Relaxed surfaces of PbMnTeO6 (P312)

Miller indices refer to the conventional cell with roughly a = 5.1 Å, c = 5.4 Å. A slab's termination, or an adsorbate's site, needn't be the most stable one. Unless it was free, the lattice is the bulk crystal's, which may come from another functional.

A (0001) slab with H2O added as an adsorbate (2 H, 4 Mn, 25 O, 4 Pb and 4 Te atoms), relaxed in r2SCAN+U with the first 11 atoms held:
39
Lattice="5.1044 0 0 0 8.8411 0 0 0 25.3009" pbc="T T F"
Pb 2.534 4.408 6.378
O 3.154 0.037 7.614
O 0.995 1.725 7.61
O 3.497 2.817 7.65
O 0.654 4.43 7.628
O 3.504 6.021 7.62
O 0.954 7.093 7.583
Te 2.527 7.405 8.63
Mn 2.527 1.453 8.672
Te 0.02 2.916 8.731
Mn 0.022 5.917 8.696
O 1.909 0.03 9.744
O 4.13 7.164 9.703
O 4.114 1.656 9.753
O 1.603 2.731 9.8
O 4.515 4.427 9.754
O 1.563 6.131 9.761
Pb 2.553 4.418 11.416
Pb 0.004 8.838 11.387
O 0.609 4.417 13.031
O 3.584 6.104 13.024
O 0.994 7.134 12.993
O 3.142 0.028 13.053
O 0.943 1.683 13.065
O 3.473 2.754 13.109
Mn 2.505 1.498 14.131
Mn 0.048 5.866 14.092
Te 2.571 7.348 14.066
Te 5.089 2.969 14.178
O 1.63 6.063 15.126
O 4.203 7.243 15.14
O 4.1 1.628 15.195
O 1.558 2.671 15.233
O 4.51 4.483 15.181
O 1.895 8.81 15.2
Pb 0.031 8.808 16.527
H 1.192 6.146 16.748
O 0.753 6.459 17.576
H 0.01 5.856 17.678

A (0001) slab with H2O added as an adsorbate (2 H, 4 Mn, 25 O, 4 Pb and 4 Te atoms), relaxed in r2SCAN+U with the first 11 atoms held:
39
Lattice="5.1044 0 0 0 8.8411 0 0 0 25.3009" pbc="T T F"
Pb 2.534 4.408 6.378
O 3.154 0.037 7.614
O 0.995 1.725 7.61
O 3.497 2.817 7.65
O 0.654 4.43 7.628
O 3.504 6.021 7.62
O 0.954 7.093 7.583
Te 2.527 7.405 8.63
Mn 2.527 1.453 8.672
Te 0.02 2.916 8.731
Mn 0.022 5.917 8.696
O 1.911 0.029 9.747
O 4.129 7.16 9.706
O 4.116 1.654 9.752
O 1.602 2.727 9.803
O 4.513 4.426 9.755
O 1.566 6.128 9.758
Pb 2.55 4.418 11.415
Pb 5.101 8.839 11.386
O 3.134 0.032 13.048
O 0.605 4.416 13.027
O 3.582 6.107 13.011
O 0.991 7.132 12.982
O 0.936 1.685 13.062
O 3.467 2.756 13.108
Mn 2.497 1.499 14.129
Mn 0.044 5.866 14.083
Te 2.568 7.348 14.058
Te 5.083 2.969 14.177
O 1.63 6.058 15.114
O 4.197 7.24 15.135
O 4.095 1.625 15.19
O 1.549 2.666 15.235
O 4.506 4.486 15.179
O 1.89 8.806 15.195
Pb 0.023 8.804 16.521
H 1.199 6.144 16.746
H 5.067 5.861 17.588
O 0.731 6.443 17.562

A (0001) slab (4 Mn, 24 O, 4 Pb and 4 Te atoms), relaxed in r2SCAN+U with the first 11 atoms held:
36
Lattice="5.1044 0 0 0 8.8411 0 0 0 25.3009" pbc="T T F"
Pb 2.534 4.408 6.378
O 3.154 0.037 7.614
O 0.995 1.725 7.61
O 3.497 2.817 7.65
O 0.654 4.43 7.628
O 3.504 6.021 7.62
O 0.954 7.093 7.583
Te 2.527 7.405 8.63
Mn 2.527 1.453 8.672
Te 0.02 2.916 8.731
Mn 0.022 5.917 8.696
O 1.911 0.027 9.748
O 4.131 7.16 9.707
O 4.115 1.654 9.75
O 1.603 2.726 9.801
O 4.515 4.426 9.755
O 1.567 6.127 9.758
Pb 2.554 4.418 11.419
Pb 5.094 8.837 11.383
O 3.132 0.005 13.045
O 0.975 1.705 13.042
O 3.537 6.076 13.048
O 0.945 7.143 12.998
O 3.515 2.738 13.094
O 0.63 4.445 13.051
Mn 2.521 1.495 14.105
Mn 0.018 5.873 14.127
Te 2.526 7.336 14.069
Te 0.014 2.982 14.17
O 1.889 0.006 15.173
O 4.141 1.6 15.179
O 1.587 2.67 15.218
O 4.492 4.458 15.185
O 1.551 6.143 15.188
O 4.154 7.238 15.15
Pb 0.01 8.83 16.425

A (0001) slab with NH3 added as an adsorbate (3 H, 4 Mn, 1 N, 24 O, 4 Pb and 4 Te atoms), relaxed in r2SCAN+U with the first 11 atoms held:
40
Lattice="5.1044 0 0 0 8.8411 0 0 0 25.3009" pbc="T T F"
Pb 2.534 4.408 6.378
O 3.154 0.037 7.614
O 0.995 1.725 7.61
O 3.497 2.817 7.65
O 0.654 4.43 7.628
O 3.504 6.021 7.62
O 0.954 7.093 7.583
Te 2.527 7.405 8.63
Mn 2.527 1.453 8.672
Te 0.02 2.916 8.731
Mn 0.022 5.917 8.696
O 1.909 0.029 9.745
O 4.13 7.164 9.704
O 4.112 1.656 9.752
O 1.602 2.728 9.799
O 4.516 4.427 9.754
O 1.564 6.13 9.761
Pb 2.551 4.415 11.422
Pb 5.093 8.834 11.383
O 3.125 -0.001 13.049
O 0.933 7.14 13.008
O 0.963 1.694 13.053
O 3.504 2.734 13.099
O 0.622 4.439 13.055
O 3.525 6.068 13.055
Mn 2.515 1.488 14.111
Mn 0.01 5.867 14.133
Te 2.517 7.331 14.075
Te 0.005 2.977 14.174
O 1.891 0.002 15.181
O 4.127 1.606 15.19
O 1.578 2.669 15.224
O 4.485 4.452 15.191
O 1.538 6.141 15.198
O 4.142 7.227 15.153
Pb 5.103 8.823 16.433
N 0.432 0.239 19.923
H 1.025 1.059 19.861
H 1.05 8.289 20.068
H 4.987 0.341 20.769

A (0001) slab with NH3 added as an adsorbate (3 H, 4 Mn, 1 N, 24 O, 4 Pb and 4 Te atoms), relaxed in r2SCAN+U with the first 11 atoms held:
40
Lattice="5.1044 0 0 0 8.8411 0 0 0 25.3009" pbc="T T F"
Pb 2.534 4.408 6.378
O 3.154 0.037 7.614
O 0.995 1.725 7.61
O 3.497 2.817 7.65
O 0.654 4.43 7.628
O 3.504 6.021 7.62
O 0.954 7.093 7.583
Te 2.527 7.405 8.63
Mn 2.527 1.453 8.672
Te 0.02 2.916 8.731
Mn 0.022 5.917 8.696
O 1.909 0.029 9.745
O 4.13 7.165 9.703
O 4.113 1.656 9.753
O 1.602 2.729 9.801
O 4.515 4.427 9.754
O 1.564 6.129 9.76
Pb 2.554 4.419 11.422
Pb 0 8.837 11.388
O 0.614 4.41 13.047
O 3.584 6.098 13.026
O 0.99 7.126 12.985
O 3.137 0.027 13.056
O 0.941 1.679 13.08
O 3.474 2.753 13.124
Mn 2.505 1.493 14.142
Mn 0.053 5.865 14.098
Te 2.566 7.341 14.064
Te 5.089 2.965 14.193
O 1.62 6.084 15.14
O 4.199 7.243 15.134
O 4.099 1.62 15.211
O 1.557 2.667 15.25
O 4.507 4.481 15.194
O 1.901 8.807 15.203
Pb 0.036 8.774 16.519
H 1.131 5.923 17.104
H 4.661 5.702 17.266
N 0.33 6.239 17.649
H 0.458 5.962 18.614
